Relaxed structures from a DFT study of F on O's site next to Si on Hf's site in HfZrO4 (Pc); polar orthorhombic phase, Hf and Zr in alternate (001) planes, on the O site with 2 Hf at 2.13 to 2.25 Å and 2 Zr at 2.13 to 2.26 Å

They can include metastable forms, forms that only their symmetry keeps from distorting, and reference structures, such as a clean host or a free molecule. Many lattices were held, and may come from another functional. Learned potentials proposed many of the starting structures, and made any amorphous part.

A supercell with the defect (1 F, 23 Hf, 95 O, 1 Si and 24 Zr atoms, charge -1), relaxed in r2SCAN:
144
Lattice="-5.2731 -10.1022 5.0861 -5.25 5.0511 -10.1482 5.2808 -5.0511 -10.1641" pbc="T T T"
Zr -0.232 -1.156 -17.733
O -1.668 -0.075 -16.667
O -1.385 -4.86 -16.486
O -0.659 -2.201 -15.928
Hf -2.43 -6.221 -15.238
Hf 0.207 -3.88 -15.207
Hf -2.473 -1.164 -15.195
O -3.813 -5.237 -13.967
O -1.175 -4.911 -13.964
O -3.903 -0.219 -13.966
O -1.34 0.138 -13.923
O -4.544 -7.901 -13.426
O -1.919 -7.252 -13.43
O -4.559 -2.887 -13.42
O 0.71 -2.915 -13.382
O -1.89 -2.247 -13.444
Zr -0.147 -1.123 -12.776
Zr -2.769 -8.899 -12.686
Zr -0.12 -6.25 -12.685
Zr -5.394 -6.214 -12.701
Zr -2.762 -3.873 -12.685
Zr 2.484 -3.889 -12.702
Zr -2.762 1.15 -12.726
F -3.682 -10.757 -11.581
O -1.376 -9.893 -11.375
O -4.004 -5.23 -11.406
O 1.247 -5.241 -11.413
O -1.371 -4.852 -11.41
O 3.884 -4.861 -11.436
O -4.018 -0.188 -11.407
O -1.376 0.212 -11.395
O -3.331 -7.87 -10.87
O -0.708 -7.241 -10.871
O -3.34 -2.851 -10.865
O 1.946 -2.869 -10.852
O -5.972 -2.198 -10.865
O -0.709 -2.178 -10.879
O -5.861 -7.123 -10.768
O -3.344 2.195 -10.842
Hf 0.197 -8.93 -10.158
Si -4.904 -8.463 -10.236
Hf 2.824 -6.214 -10.178
Hf -5.07 -3.88 -10.152
Hf 0.189 -3.849 -10.173
Hf -2.433 -1.163 -10.162
Hf -2.357 -11.347 -10.064
Hf -2.414 -6.179 -10.136
Hf -5.06 1.19 -10.132
O -1.137 -9.953 -8.868
O 1.428 -5.263 -8.898
O -3.814 -5.226 -8.881
O -6.44 -4.859 -8.865
O -1.19 -4.85 -8.888
O 4.054 -4.836 -8.936
O -3.818 -0.178 -8.88
O -6.446 0.177 -8.885
O -1.197 0.199 -8.883
O -3.732 -10.417 -8.837
O -4.551 -7.912 -8.562
O 3.37 -7.259 -8.421
O -1.921 -7.245 -8.371
O 0.679 -2.874 -8.363
O -1.85 -12.331 -8.29
O 0.713 -7.939 -8.349
O -7.205 -7.199 -8.305
O -4.567 -2.875 -8.344
O -7.191 -2.171 -8.337
O -1.941 -2.156 -8.345
O -4.567 2.179 -8.296
Zr -2.796 -8.97 -7.662
Zr -0.104 -11.307 -7.579
Zr 2.495 -8.917 -7.624
Zr -5.412 -6.266 -7.617
Zr -0.159 -6.244 -7.617
Zr -8.025 -3.872 -7.6
Zr -2.788 -3.851 -7.605
Zr 2.449 -3.876 -7.625
Zr -5.405 -1.178 -7.61
Zr -0.152 -1.173 -7.627
Zr -2.789 1.197 -7.588
O -4.044 -10.283 -6.328
O 1.246 -10.288 -6.326
O -1.41 -9.916 -6.337
O -9.295 -5.245 -6.317
O -4.067 -5.229 -6.334
O 1.098 -5.201 -6.329
O -6.674 -4.867 -6.309
O -1.466 -4.881 -6.333
O -4.037 -0.21 -6.322
O -1.382 0.18 -6.339
O -3.41 -7.879 -5.891
O 1.897 -7.9 -5.827
O -0.75 -7.258 -5.79
O -5.992 -7.243 -5.794
O -3.364 -2.856 -5.779
O 1.945 -2.871 -5.774
O -8.619 -2.846 -5.797
O -5.993 -2.202 -5.792
O -0.731 -2.205 -5.821
O -0.703 -12.277 -5.749
O -3.267 2.072 -5.654
Hf 0.186 -13.983 -5.079
Hf -2.452 -11.274 -5.069
Hf -5.095 -8.933 -5.077
Hf 0.179 -8.918 -5.085
Hf -7.732 -6.228 -5.054
Hf -2.487 -6.239 -5.094
Hf -5.101 -3.885 -5.075
Hf 0.138 -3.876 -5.072
Hf -2.45 -1.17 -5.084
O -3.835 -10.279 -3.813
O -1.205 -9.9 -3.817
O -3.855 -5.251 -3.813
O -9.122 -5.2 -3.787
O -6.483 -4.861 -3.789
O -1.24 -4.861 -3.817
O -3.831 -0.231 -3.795
O -1.189 0.164 -3.823
O -4.563 -7.921 -3.276
O -1.949 -7.223 -3.279
O -4.579 -2.902 -3.257
O 0.697 -2.888 -3.277
O -1.934 -2.182 -3.279
O -1.938 -12.247 -3.219
O -7.197 -7.222 -3.25
Zr -2.783 -8.918 -2.528
Zr -5.421 -6.229 -2.526
Zr -0.166 -6.231 -2.544
Zr -2.788 -3.874 -2.541
Zr -0.144 -1.196 -2.538
O -4.032 -10.307 -1.251
O -1.406 -9.898 -1.252
O -1.402 -4.86 -1.256
O -4.029 -5.247 -1.247
O -3.346 -7.916 -0.709
O -5.948 -7.263 -0.708
O -3.364 -2.848 -0.73
O -0.726 -2.198 -0.736
Hf -2.445 -11.289 0.016
Hf -5.071 -8.955 0.01
Hf -2.447 -6.227 0.002
O -3.823 -10.296 1.268
O -3.817 -5.242 1.275
O -4.555 -7.948 1.815
